Relaxed structures: Fm-3m Cu(100) on Fm-3m ScAs(100)

5 cells of Cu(100) on 2 of ScAs(100), with [031] along [001]; the film is strained by −3.1% and −3.1% in the plane and +3.7% along its normal. The learned potential PET-MAD placed the film on the substrate, for up to three pairs of terminations. DFT then relaxed up to 6 Å on each side of the interface, with the rest of the substrate held and the rest of the film rigid, and the same atoms of each slab alone.

The interface (As10Cu35Sc10), relaxed in r2SCAN+rVV10:
55
Lattice="3.868 3.868 0 -3.868 3.868 0 0 0 38.4" pbc="T T F"
As -1.932 1.936 7.091
As 1.936 1.936 7.091
Sc -0.002 0.005 7.271
Sc -0.002 3.873 7.271
As -0.001 0.001 9.911
Sc -1.934 1.936 9.889
Sc 1.934 1.936 9.889
As -0.001 3.869 9.911
Sc 0 0 12.629
As -1.934 1.934 12.629
As 1.934 1.934 12.629
Sc 0 3.868 12.629
As 0 0 15.346
Sc -1.934 1.934 15.347
Sc 1.934 1.934 15.347
As 0 3.868 15.337
Sc 0 0 18.006
Sc -0.001 3.868 17.967
As 1.934 1.935 18.158
As 1.933 5.801 18.158
Cu 0.747 2.278 20.323
Cu -1.589 3.114 20.324
Cu 1.582 4.614 20.324
Cu -0.754 5.449 20.325
Cu -0.004 7.731 20.632
Cu -0.004 3.863 22.138
Cu -0.78 1.575 22.264
Cu 2.284 3.088 22.265
Cu -2.292 4.639 22.264
Cu 0.772 6.152 22.264
Cu 0.763 2.321 24.092
Cu -1.545 3.097 24.092
Cu 1.538 4.63 24.092
Cu -0.77 5.405 24.092
Cu -0.004 7.731 24.099
Cu -0.777 1.542 25.945
Cu 2.317 3.09 25.945
Cu -0.004 3.863 25.945
Cu -2.324 4.637 25.945
Cu 0.77 6.184 25.945
Cu 0.77 2.316 27.77
Cu -1.55 3.09 27.77
Cu 1.544 4.637 27.77
Cu -0.777 5.411 27.77
Cu -0.003 7.731 27.77
Cu -0.778 1.54 29.607
Cu 2.316 3.087 29.607
Cu -0.005 3.861 29.607
Cu -2.326 4.634 29.607
Cu 0.769 6.182 29.607
Cu 0.77 2.313 31.399
Cu -1.551 3.086 31.399
Cu 1.544 4.633 31.399
Cu -0.777 5.407 31.399
Cu -0.004 7.728 31.399

The strained slab of Fm-3m Cu(100) alone (Cu35), relaxed in r2SCAN+rVV10:
35
Lattice="3.868 3.868 0 -3.868 3.868 0 0 0 24" pbc="T T F"
Cu 0.771 2.309 6.494
Cu -1.55 3.083 6.494
Cu 1.545 4.63 6.494
Cu -0.776 5.404 6.494
Cu -0.002 7.725 6.494
Cu -0.776 1.536 8.301
Cu 2.318 3.084 8.301
Cu -0.002 3.857 8.301
Cu -2.323 4.631 8.301
Cu 0.771 6.178 8.301
Cu 0.771 2.31 10.153
Cu -1.55 3.084 10.153
Cu 1.545 4.631 10.153
Cu -0.776 5.405 10.153
Cu -0.002 7.726 10.153
Cu -0.776 1.537 12.002
Cu 2.319 3.084 12.002
Cu -0.002 3.858 12.002
Cu -2.323 4.631 12.002
Cu 0.772 6.179 12.002
Cu 0.772 2.311 13.827
Cu -1.549 3.084 13.827
Cu 1.546 4.632 13.827
Cu -0.775 5.405 13.827
Cu -0.002 7.726 13.827
Cu -0.777 1.535 15.664
Cu 2.318 3.082 15.664
Cu -0.003 3.856 15.664
Cu -2.324 4.629 15.664
Cu 0.77 6.176 15.664
Cu 0.772 2.307 17.456
Cu -1.549 3.081 17.456
Cu 1.545 4.628 17.456
Cu -0.776 5.402 17.456
Cu -0.002 7.723 17.456
